Relaxed structures: In0.25Ga0.75N/Al0.375Ga0.625N on ZnO(10−10)

Each layer is strained to the substrate's lattice, and an alloy is one quasirandom cell.

Bulk In0.25Ga0.75N, strained in its (10-10) plane (12 Ga, 4 In and 16 N atoms), relaxed in r2SCAN+rVV10:
32
Lattice="10.428 0 0 0 6.456 0 0 -3.228 5.7374" pbc="T T T"
N 5.859 1.527 0.867
Ga 3.904 1.601 0.926
Ga 9.11 1.623 0.933
N 0.6 1.717 0.882
N 0.646 4.74 0.897
Ga 9.159 4.821 0.951
Ga 3.858 4.857 0.951
N 5.779 4.939 1
N 3.333 0.017 1.821
In 1.241 0.013 1.918
Ga 6.54 -0.003 1.883
N 8.525 -0.007 1.906
Ga 1.296 3.219 1.895
N 3.269 3.217 1.919
In 6.486 3.227 1.945
N 8.607 3.226 1.939
N 6.028 -0.087 3.744
In 3.914 -0.015 3.829
Ga 9.109 -0.019 3.833
N 0.706 3.231 3.799
Ga 9.196 3.236 3.817
N 0.623 -0.011 3.931
Ga 3.802 3.243 3.85
N 5.724 3.34 3.884
Ga 1.255 -1.619 4.805
Ga 6.535 -1.633 4.778
N 8.494 -1.642 4.785
Ga 1.253 1.611 4.8
N 8.653 1.627 4.79
In 6.541 1.651 4.802
N 3.177 -1.692 4.866
N 3.199 1.693 4.853

Bulk Al0.375Ga0.625N, strained in its (10-10) plane (6 Al, 10 Ga and 16 N atoms), relaxed in r2SCAN+rVV10:
32
Lattice="10.428 0 0 0 6.456 0 0 -3.228 5.3817" pbc="T T T"
N 0.624 1.574 0.935
Ga 3.899 1.61 0.906
N 5.87 1.616 0.918
Al 9.13 1.61 0.901
Ga 3.91 4.846 0.904
N 5.891 4.841 0.882
Al 9.119 4.847 0.896
N 0.615 4.882 0.934
N 8.507 0.001 1.737
Al 1.287 -0.002 1.788
N 3.218 -0.003 1.812
Ga 6.531 0 1.791
Ga 1.268 3.23 1.788
N 3.243 3.23 1.776
Ga 6.551 3.228 1.786
N 8.544 3.227 1.77
N 0.667 0.002 3.573
Al 3.905 0.003 3.585
N 5.84 0.038 3.624
Ga 9.125 0.005 3.596
N 0.593 3.225 3.613
Ga 3.921 3.225 3.594
N 5.9 3.193 3.624
Al 9.107 3.222 3.595
N 3.279 -1.582 4.442
N 3.272 1.581 4.445
Ga 1.295 -1.619 4.48
Ga 6.526 -1.608 4.475
N 8.509 -1.645 4.485
Ga 1.296 1.618 4.483
Al 6.524 1.61 4.48
N 8.453 1.646 4.487

A superlattice of the two layers (12 Al, 44 Ga, 8 In and 64 N atoms), relaxed in r2SCAN:
128
Lattice="10.428 0 0 0 6.456 0 0 0 22.2383" pbc="T T T"
N 5.871 4.938 0.825
N 5.859 1.513 0.916
Ga 3.916 1.625 0.933
N 0.635 1.73 0.908
N 0.625 4.72 0.899
Ga 3.927 4.829 0.919
Ga 9.132 1.628 0.972
Ga 9.124 4.822 0.955
N 3.352 6.45 1.765
Ga 1.308 3.23 1.919
N 3.291 3.232 1.931
In 6.5 3.251 1.907
In 1.251 6.449 1.907
Ga 6.563 6.426 1.851
N 8.547 6.45 1.93
N 8.619 3.227 1.965
N 6.033 6.342 3.711
N 0.719 3.233 3.816
Ga 3.824 3.248 3.85
Ga 9.206 3.236 3.831
In 3.918 6.439 3.793
Ga 9.13 6.435 3.841
N 5.748 3.343 3.857
N 0.648 6.445 3.931
Ga 1.273 1.614 4.802
In 6.547 1.635 4.768
N 8.662 1.623 4.794
N 3.221 1.689 4.838
Ga 1.272 4.837 4.813
Ga 6.549 4.819 4.771
N 8.509 4.816 4.793
N 3.195 4.77 4.858
N 0.662 1.519 6.637
N 5.873 4.757 6.6
N 0.618 4.94 6.626
Ga 3.876 1.632 6.675
Ga 9.171 1.594 6.686
N 5.8 1.707 6.719
Ga 3.918 4.83 6.655
Ga 9.126 4.853 6.671
N 3.345 3.244 7.553
Ga 6.557 3.225 7.607
N 8.543 3.222 7.641
Ga 1.313 6.449 7.624
N 3.29 6.447 7.641
In 1.252 3.24 7.68
In 6.493 6.455 7.689
N 8.614 6.455 7.668
N 0.708 0.002 9.51
Ga 9.196 0.007 9.539
N 6.04 3.148 9.469
Ga 3.819 0.016 9.563
N 5.749 0.106 9.649
In 3.921 3.216 9.566
Ga 9.118 3.214 9.565
N 0.638 3.22 9.71
Ga 1.253 1.579 10.547
Ga 6.555 1.615 10.512
N 8.523 1.59 10.52
Ga 1.255 4.872 10.546
N 8.675 4.858 10.53
N 3.179 1.522 10.574
N 3.208 4.938 10.572
In 6.554 4.863 10.568
Al 9.112 1.606 12.338
N 0.59 1.556 12.389
Ga 3.88 1.588 12.374
N 5.864 1.633 12.35
Al 9.158 4.849 12.359
N 0.631 4.897 12.406
Ga 3.843 4.874 12.41
N 5.797 4.842 12.538
Ga 1.252 3.216 13.242
N 3.219 3.217 13.238
N 8.528 3.229 13.219
N 8.484 6.454 13.184
Al 1.275 0.009 13.27
N 3.192 0.018 13.33
Ga 6.507 0.027 13.297
Ga 6.529 3.215 13.296
N 0.644 0.004 15.046
Al 3.89 0.011 15.084
Ga 9.106 0.006 15.058
N 5.825 0.056 15.127
N 0.577 3.223 15.072
Ga 3.902 3.221 15.067
N 5.882 3.179 15.127
Al 9.091 3.221 15.057
N 3.253 1.586 15.937
Ga 1.28 4.839 15.946
N 3.265 4.873 15.923
Ga 1.279 1.617 15.956
Al 6.512 1.613 15.981
N 8.44 1.647 15.958
Ga 6.508 4.847 15.953
N 8.494 4.81 15.952
Ga 3.896 1.617 17.775
N 5.879 1.616 17.753
Al 9.107 1.618 17.753
N 0.6 1.65 17.787
N 0.611 4.805 17.785
Ga 3.885 4.839 17.774
N 5.857 4.842 17.778
Al 9.118 4.837 17.756
Ga 6.541 0.001 18.64
Al 1.275 3.226 18.63
N 8.494 3.229 18.595
N 8.539 6.455 18.635
Ga 1.251 0.001 18.657
N 3.227 0.002 18.652
N 3.206 3.226 18.677
Ga 6.518 3.229 18.657
N 0.651 3.227 20.398
Al 3.899 3.23 20.446
Ga 9.117 3.23 20.456
N 5.83 3.261 20.493
N 5.884 6.423 20.458
N 0.59 6.453 20.501
Ga 3.909 6.452 20.475
Al 9.104 6.45 20.469
Ga 1.297 1.638 21.334
Ga 6.508 1.601 21.337
N 8.484 1.582 21.347
N 3.278 1.661 21.323
Ga 1.297 4.814 21.331
N 3.266 4.792 21.32
Al 6.508 4.852 21.32
N 8.429 4.871 21.339
